Relaxed structures from a DFT study of the fcc Ir(111) / 6 atomic planes of Ta-terminated anti-CdI2-type Ta2N(0001) / fcc Ir(111) junction

They can include metastable forms and reference structures, such as a clean host or a free molecule. Learned potentials proposed many of the starting structures, and made any amorphous part.

The stack (Ir90N14Ta28), relaxed in r2SCAN under constraints:
132
Lattice="8.1485 0 0 -4.0742 7.0568 0 0 0 43" pbc="T T F"
Ir 0 1.568 6.5
Ir 2.716 1.568 6.5
Ir 5.432 1.568 6.5
Ir -1.358 3.92 6.5
Ir 1.358 3.92 6.5
Ir 4.074 3.92 6.5
Ir -2.716 6.273 6.5
Ir 0 6.273 6.5
Ir 2.716 6.273 6.5
Ir 1.358 0.784 8.721
Ir 4.074 0.784 8.721
Ir 6.79 0.784 8.721
Ir 0 3.136 8.721
Ir 2.716 3.136 8.721
Ir 5.432 3.136 8.721
Ir -1.358 5.489 8.721
Ir 1.358 5.489 8.721
Ir 4.074 5.489 8.721
Ir 0.01 0 10.92
Ir 2.717 0.001 10.919
Ir 5.447 0.013 10.914
Ir 4.065 2.347 10.92
Ir -1.359 2.354 10.924
Ir 1.341 2.364 10.914
Ir -0.001 4.716 10.92
Ir 2.716 4.707 10.919
Ir 5.433 4.687 10.915
Ir -0.015 1.557 13.149
Ir 2.667 1.587 13.119
Ir 5.424 1.59 13.149
Ir -1.34 3.918 13.148
Ir 4.049 3.903 13.137
Ir 1.352 3.955 13.139
Ir -2.707 6.225 13.118
Ir 0.037 6.309 13.12
Ir 2.745 6.265 13.137
Ir 1.315 0.692 15.33
Ir 4.014 0.864 15.328
Ir -1.264 5.5 15.322
Ir 6.773 0.825 15.476
Ir -0.021 3.107 15.48
Ir 2.608 3.138 15.453
Ir 5.469 3.135 15.484
Ir 4.133 5.394 15.453
Ir 1.411 5.59 15.453
Ta 3.917 3.412 17.65
Ta 0.999 4.321 17.649
Ta 3.246 6.401 17.646
Ta 4.516 0.243 17.659
Ta 1.631 1.444 17.654
Ta -1.35 2.356 17.702
Ta -2.049 5.399 17.659
N 2.724 0.008 18.898
N -0.143 1.003 18.913
N 5.011 1.987 18.915
N -0.778 4.089 18.906
N 2.163 3.075 19.019
N 4.417 5.046 19.01
N 1.592 6.013 19.014
Ta 6.215 0.689 20.214
Ta 3.322 1.68 20.205
Ta 0.382 2.692 20.207
Ta 5.642 3.696 20.196
Ta -0.197 5.708 20.191
Ta -3.101 6.747 20.192
Ta 2.728 4.715 20.259
Ta -1.941 5.377 22.518
Ta 4.479 0.343 22.57
Ta 1.539 1.354 22.572
Ta -1.354 2.345 22.563
Ta 3.887 3.345 22.585
Ta 0.984 4.383 22.585
Ta 3.293 6.396 22.582
N -0.805 4.078 23.763
N 4.519 5.045 23.768
N -1.376 7.017 23.758
N -0.15 1.048 23.863
N 5.005 2.031 23.863
N 2.137 3.026 23.879
N 1.564 6.002 23.87
Ta 6.211 0.677 25.076
Ta 3.231 1.59 25.122
Ta 0.347 2.794 25.12
Ta 5.69 3.688 25.131
Ta 2.836 4.694 25.118
Ta -0.212 5.769 25.129
Ta -3.129 6.679 25.127
Ir 6.236 2.2 27.302
Ir -0.625 4.491 27.323
Ir 4.802 4.686 27.325
Ir -1.82 6.943 27.324
Ir 3.465 6.944 27.293
Ir 0.808 6.973 27.298
Ir 0.846 2.158 27.449
Ir 3.545 2.329 27.45
Ir 2.049 4.578 27.453
Ir -0.564 1.433 29.628
Ir 4.875 1.466 29.629
Ir -1.959 3.815 29.64
Ir -0.565 6.124 29.639
Ir -3.263 6.177 29.64
Ir 2.126 6.161 29.629
Ir 2.194 1.435 29.658
Ir 0.749 3.77 29.657
Ir 3.494 3.854 29.66
Ir 0.795 0.675 31.857
Ir 3.52 0.657 31.863
Ir 6.22 0.667 31.854
Ir -0.586 3.009 31.863
Ir 2.144 3.02 31.858
Ir 4.851 3.023 31.857
Ir -1.93 5.372 31.858
Ir 0.788 5.362 31.857
Ir 3.502 5.392 31.862
Ir 0.787 2.237 34.056
Ir 3.503 2.237 34.056
Ir 6.219 2.237 34.056
Ir -0.571 4.589 34.056
Ir 2.145 4.589 34.056
Ir 4.861 4.589 34.056
Ir -1.93 6.941 34.056
Ir 0.787 6.941 34.056
Ir 3.503 6.941 34.056
Ir -0.571 1.453 36.277
Ir 2.145 1.453 36.277
Ir 4.861 1.453 36.277
Ir -1.93 3.805 36.277
Ir 0.787 3.805 36.277
Ir 3.503 3.805 36.277
Ir -3.288 6.157 36.277
Ir -0.571 6.157 36.277
Ir 2.145 6.157 36.277

The stack (Ir90N14Ta28), relaxed in r2SCAN under constraints:
132
Lattice="8.1485 0 0 -4.0742 7.0568 0 0 0 43" pbc="T T F"
Ir 0 1.568 6.5
Ir 2.716 1.568 6.5
Ir 5.432 1.568 6.5
Ir -1.358 3.92 6.5
Ir 1.358 3.92 6.5
Ir 4.074 3.92 6.5
Ir -2.716 6.273 6.5
Ir 0 6.273 6.5
Ir 2.716 6.273 6.5
Ir 1.358 0.784 8.721
Ir 4.074 0.784 8.721
Ir 6.79 0.784 8.721
Ir 0 3.136 8.721
Ir 2.716 3.136 8.721
Ir 5.432 3.136 8.721
Ir -1.358 5.489 8.721
Ir 1.358 5.489 8.721
Ir 4.074 5.489 8.721
Ir 0 0.002 10.923
Ir 2.7 0.012 10.914
Ir 6.792 2.334 10.915
Ir 1.358 2.364 10.919
Ir 4.075 2.355 10.919
Ir -2.705 4.704 10.92
Ir 0.001 4.706 10.919
Ir 2.732 4.718 10.914
Ir 1.35 7.052 10.92
Ir 0.02 1.567 13.148
Ir 2.712 1.603 13.138
Ir 5.409 1.55 13.137
Ir -1.347 3.873 13.118
Ir 4.105 3.912 13.137
Ir 1.398 3.957 13.118
Ir -2.728 6.261 13.149
Ir -0.047 6.292 13.118
Ir 2.711 6.294 13.148
Ir 0.1 3.149 15.324
Ir -1.397 5.4 15.326
Ir 1.301 5.569 15.326
Ir 1.337 0.754 15.479
Ir 3.966 0.783 15.453
Ir 6.831 0.783 15.481
Ir 5.492 3.041 15.453
Ir 2.772 3.237 15.452
Ir 4.059 5.527 15.477
Ta 5.275 1.056 17.647
Ta 2.352 1.965 17.647
Ta 4.603 4.043 17.648
Ta 0.001 0.001 17.701
Ta -0.695 3.043 17.654
Ta 1.794 4.933 17.656
Ta -1.097 6.142 17.658
N 0.575 1.731 18.907
N 0.003 4.705 18.897
N -2.859 5.698 18.913
N 2.295 6.69 18.91
N 3.52 0.719 19.01
N 5.773 2.684 19.014
N 2.939 3.657 19.014
Ta 1.742 0.332 20.203
Ta 6.998 1.337 20.205
Ta 1.154 3.348 20.2
Ta -1.744 4.383 20.198
Ta 3.499 5.389 20.204
Ta 0.602 6.38 20.194
Ta 4.077 2.355 20.254
Ta -1.17 6.051 22.549
Ta 0.011 0.008 22.556
Ta 5.245 1.019 22.565
Ta 2.321 2.024 22.571
Ta -0.579 3.017 22.563
Ta 4.664 4.035 22.596
Ta 1.763 5.038 22.551
N 3.504 0.656 23.766
N 0.014 4.724 23.757
N -2.881 5.694 23.842
N 2.317 6.714 23.765
N 0.588 1.685 23.871
N 5.791 2.688 23.856
N 2.929 3.728 23.852
Ta 1.765 0.301 25.126
Ta 6.966 1.349 25.12
Ta 3.974 2.292 25.11
Ta 1.191 3.401 25.127
Ta -1.63 4.309 25.114
Ta 3.503 5.504 25.113
Ta 0.584 6.385 25.087
Ir 0.495 0.125 27.338
Ir 6.005 0.063 27.274
Ir 3.345 0.177 27.277
Ir 1.973 2.429 27.342
Ir -0.772 2.549 27.338
Ir 0.493 4.865 27.277
Ir 4.713 2.499 27.481
Ir 3.241 4.767 27.479
Ir -2.202 4.908 27.467
Ir 1.897 0.898 29.644
Ir 4.65 0.914 29.638
Ir 7.347 0.955 29.645
Ir 0.595 3.262 29.641
Ir -0.795 5.64 29.635
Ir 1.907 5.622 29.638
Ir 3.287 3.229 29.674
Ir 6.031 3.305 29.67
Ir 4.594 5.64 29.671
Ir 0.564 1.705 31.863
Ir 3.279 1.687 31.871
Ir 5.993 1.711 31.868
Ir -0.78 4.066 31.871
Ir 1.928 4.058 31.867
Ir 4.638 4.057 31.868
Ir -2.156 6.403 31.868
Ir 0.562 6.409 31.86
Ir 3.265 6.419 31.871
Ir 0.564 0.136 34.064
Ir 3.28 0.136 34.064
Ir 5.996 0.136 34.064
Ir -0.795 2.488 34.064
Ir 1.922 2.488 34.064
Ir 4.638 2.488 34.064
Ir -2.153 4.84 34.064
Ir 0.564 4.84 34.064
Ir 3.28 4.84 34.064
Ir 1.922 0.92 36.285
Ir 4.638 0.92 36.285
Ir 7.354 0.92 36.285
Ir 0.564 3.272 36.285
Ir 3.28 3.272 36.285
Ir 5.996 3.272 36.285
Ir -0.795 5.624 36.285
Ir 1.922 5.624 36.285
Ir 4.638 5.624 36.285

The stack (Ir90N14Ta28), relaxed in r2SCAN under constraints:
132
Lattice="8.1485 0 0 -4.0742 7.0568 0 0 0 43" pbc="T T F"
Ir 0 1.568 6.5
Ir 2.716 1.568 6.5
Ir 5.432 1.568 6.5
Ir -1.358 3.92 6.5
Ir 1.358 3.92 6.5
Ir 4.074 3.92 6.5
Ir -2.716 6.273 6.5
Ir 0 6.273 6.5
Ir 2.716 6.273 6.5
Ir 1.358 0.784 8.721
Ir 4.074 0.784 8.721
Ir 6.79 0.784 8.721
Ir 0 3.136 8.721
Ir 2.716 3.136 8.721
Ir 5.432 3.136 8.721
Ir -1.358 5.489 8.721
Ir 1.358 5.489 8.721
Ir 4.074 5.489 8.721
Ir 2.715 0.003 10.924
Ir 5.415 0.012 10.915
Ir 1.359 2.334 10.915
Ir -1.357 2.355 10.919
Ir 4.073 2.366 10.92
Ir -2.701 4.719 10.915
Ir 0.011 4.704 10.92
Ir 2.717 4.707 10.92
Ir 4.066 7.052 10.92
Ir -0.024 1.55 13.138
Ir 2.736 1.567 13.149
Ir 5.427 1.603 13.139
Ir -1.328 3.911 13.138
Ir 1.367 3.872 13.118
Ir 4.113 3.957 13.121
Ir -2.722 6.294 13.149
Ir -0.014 6.26 13.149
Ir 2.667 6.292 13.12
Ir 2.812 3.149 15.322
Ir 1.316 5.397 15.328
Ir 4.016 5.573 15.332
Ir 1.4 0.784 15.48
Ir 4.052 0.754 15.478
Ir 6.679 0.783 15.454
Ir 0.059 3.039 15.452
Ir 5.488 3.235 15.455
Ir -1.375 5.525 15.482
Ta -0.151 1.037 17.649
Ta 5.065 1.957 17.651
Ta 2.03 3.022 17.659
Ta -0.825 4.031 17.652
Ta 4.504 4.918 17.657
Ta 1.63 6.136 17.656
Ta -1.352 7.045 17.702
N 3.296 1.717 18.921
N 2.724 4.696 18.903
N -0.14 5.687 18.909
N -3.135 6.682 18.914
N 6.232 0.703 19.014
N 0.343 2.677 19.01
N 5.662 3.647 19.011
Ta 4.459 0.32 20.21
Ta 1.567 1.332 20.211
Ta 6.795 2.339 20.247
Ta 3.877 3.344 20.205
Ta 0.976 4.373 20.194
Ta -1.932 5.38 20.201
Ta 3.323 6.37 20.207
Ta -0.768 4.026 22.533
Ta -0.188 0.986 22.577
Ta 5.051 1.993 22.59
Ta 2.151 3.019 22.579
Ta 4.46 5.033 22.567
Ta 1.567 6.047 22.567
Ta -1.368 7.053 22.576
N 0.363 2.713 23.766
N 5.681 3.695 23.769
N -0.198 5.662 23.763
N 6.171 0.671 23.87
N 3.302 1.669 23.879
N 2.734 4.656 23.86
N -3.068 6.738 23.865
Ta 4.397 0.234 25.124
Ta 1.523 1.441 25.124
Ta -1.297 2.33 25.12
Ta 3.991 3.347 25.12
Ta 0.965 4.407 25.122
Ta -1.969 5.33 25.124
Ta 3.306 6.377 25.097
Ir 7.432 0.855 27.304
Ir 0.532 3.15 27.315
Ir 6.001 3.326 27.32
Ir -0.656 5.554 27.318
Ir 1.955 5.621 27.306
Ir 4.637 5.552 27.306
Ir 2.035 0.795 27.453
Ir 4.709 0.974 27.46
Ir 3.22 3.201 27.464
Ir 0.625 1.62 29.637
Ir -0.755 4.008 29.621
Ir 4.635 4.007 29.64
Ir 0.622 6.396 29.638
Ir 3.32 1.655 29.679
Ir 6.076 1.676 29.654
Ir 1.926 4.033 29.653
Ir -2.118 6.317 29.652
Ir 3.319 6.362 29.655
Ir 0.61 0.075 31.863
Ir 3.315 0.077 31.863
Ir 6.04 0.094 31.864
Ir -0.739 2.444 31.863
Ir 1.959 2.444 31.864
Ir 4.687 2.435 31.864
Ir -2.112 4.771 31.864
Ir 0.59 4.798 31.863
Ir 3.309 4.789 31.864
Ir 1.963 0.863 34.061
Ir 4.679 0.863 34.061
Ir 7.396 0.863 34.061
Ir 0.605 3.216 34.061
Ir 3.321 3.216 34.061
Ir 6.037 3.216 34.061
Ir -0.753 5.568 34.061
Ir 1.963 5.568 34.061
Ir 4.679 5.568 34.061
Ir 0.605 1.648 36.282
Ir 3.321 1.648 36.282
Ir 6.037 1.648 36.282
Ir -0.753 4 36.282
Ir 1.963 4 36.282
Ir 4.679 4 36.282
Ir -2.111 6.352 36.282
Ir 0.605 6.352 36.282
Ir 3.321 6.352 36.282

One of the parted halves (Ir45N14Ta28), relaxed in r2SCAN with the first 18 atoms held:
87
Lattice="8.1485 0 0 -4.0742 7.0568 0 0 0 43" pbc="T T F"
Ir 0 1.568 6.5
Ir 2.716 1.568 6.5
Ir 5.432 1.568 6.5
Ir -1.358 3.92 6.5
Ir 1.358 3.92 6.5
Ir 4.074 3.92 6.5
Ir -2.716 6.273 6.5
Ir 0 6.273 6.5
Ir 2.716 6.273 6.5
Ir 1.358 0.784 8.721
Ir 4.074 0.784 8.721
Ir 6.79 0.784 8.721
Ir 0 3.136 8.721
Ir 2.716 3.136 8.721
Ir 5.432 3.136 8.721
Ir -1.358 5.489 8.721
Ir 1.358 5.489 8.721
Ir 4.074 5.489 8.721
Ir 0.01 0 10.92
Ir 2.716 0.002 10.919
Ir 5.447 0.015 10.915
Ir 4.065 2.348 10.921
Ir -1.359 2.356 10.924
Ir 1.34 2.365 10.915
Ir -0.001 4.717 10.92
Ir 2.716 4.708 10.92
Ir 5.433 4.687 10.916
Ir 2.667 1.59 13.119
Ir 5.426 1.591 13.149
Ir -1.34 3.92 13.149
Ir 4.049 3.905 13.139
Ir 1.353 3.957 13.139
Ir -2.707 6.227 13.119
Ir 0.037 6.311 13.119
Ir 2.746 6.267 13.137
Ir -0.013 1.558 13.151
Ir 1.319 0.696 15.333
Ir 4.015 0.865 15.324
Ir -1.262 5.502 15.325
Ir 6.773 0.828 15.478
Ir -0.023 3.109 15.479
Ir 2.605 3.14 15.455
Ir 5.467 3.137 15.481
Ir 4.131 5.397 15.456
Ir 1.411 5.595 15.452
Ta 4.5 0.247 17.66
Ta 1.612 1.453 17.661
Ta -1.365 2.367 17.701
Ta 3.908 3.423 17.652
Ta 0.983 4.333 17.65
Ta -2.058 5.412 17.658
Ta 3.236 6.406 17.651
N 2.712 0.019 18.905
N -0.156 1.01 18.916
N 5.005 2.004 18.917
N -0.79 4.097 18.914
N 2.153 3.086 19.015
N 4.41 5.056 19.015
N 1.575 6.025 19.015
Ta 6.205 0.7 20.22
Ta 3.312 1.692 20.212
Ta 0.376 2.7 20.218
Ta 5.632 3.71 20.219
Ta -0.211 5.719 20.211
Ta -3.11 6.756 20.211
Ta 2.714 4.722 20.262
Ta 4.459 0.355 22.575
Ta 1.545 1.365 22.574
Ta -1.364 2.372 22.573
Ta 3.874 3.379 22.586
Ta 0.965 4.389 22.586
Ta -1.946 5.394 22.574
Ta 3.294 6.403 22.585
N 2.711 0.02 23.802
N -0.195 1.032 23.806
N 5.041 2.029 23.806
N 2.128 3.042 23.811
N -0.786 4.051 23.806
N 4.459 5.058 23.811
N 1.547 6.069 23.812
Ta 6.203 0.695 25.048
Ta 3.293 1.697 25.049
Ta 0.383 2.703 25.048
Ta 5.627 3.717 25.048
Ta 2.713 4.723 25.044
Ta -0.199 5.735 25.047
Ta -3.105 6.739 25.048

One of the parted halves (Ir45), relaxed in r2SCAN with the first 18 atoms held:
45
Lattice="8.1485 0 0 -4.0742 7.0568 0 0 0 43" pbc="T T F"
Ir 0.787 2.237 34.056
Ir 3.503 2.237 34.056
Ir 6.219 2.237 34.056
Ir -0.571 4.589 34.056
Ir 2.145 4.589 34.056
Ir 4.861 4.589 34.056
Ir -1.93 6.941 34.056
Ir 0.787 6.941 34.056
Ir 3.503 6.941 34.056
Ir -0.571 1.453 36.277
Ir 2.145 1.453 36.277
Ir 4.861 1.453 36.277
Ir -1.93 3.805 36.277
Ir 0.787 3.805 36.277
Ir 3.503 3.805 36.277
Ir -3.288 6.157 36.277
Ir -0.571 6.157 36.277
Ir 2.145 6.157 36.277
Ir 0.787 2.228 27.454
Ir 3.503 2.229 27.454
Ir 6.219 2.229 27.454
Ir -0.572 4.581 27.455
Ir 2.145 4.581 27.455
Ir 4.861 4.58 27.454
Ir -1.929 6.933 27.454
Ir 0.786 6.933 27.454
Ir 3.502 6.933 27.455
Ir -0.572 1.449 29.627
Ir 2.145 1.449 29.628
Ir 4.861 1.449 29.627
Ir -1.93 3.801 29.627
Ir 0.786 3.801 29.627
Ir 3.503 3.801 29.628
Ir -3.288 6.154 29.627
Ir -0.571 6.154 29.627
Ir 2.145 6.153 29.628
Ir 0.786 0.667 31.846
Ir 3.503 0.667 31.846
Ir 6.219 0.667 31.846
Ir -0.572 3.019 31.847
Ir 2.145 3.019 31.846
Ir 4.861 3.019 31.846
Ir -1.93 5.371 31.847
Ir 0.787 5.371 31.846
Ir 3.503 5.371 31.846
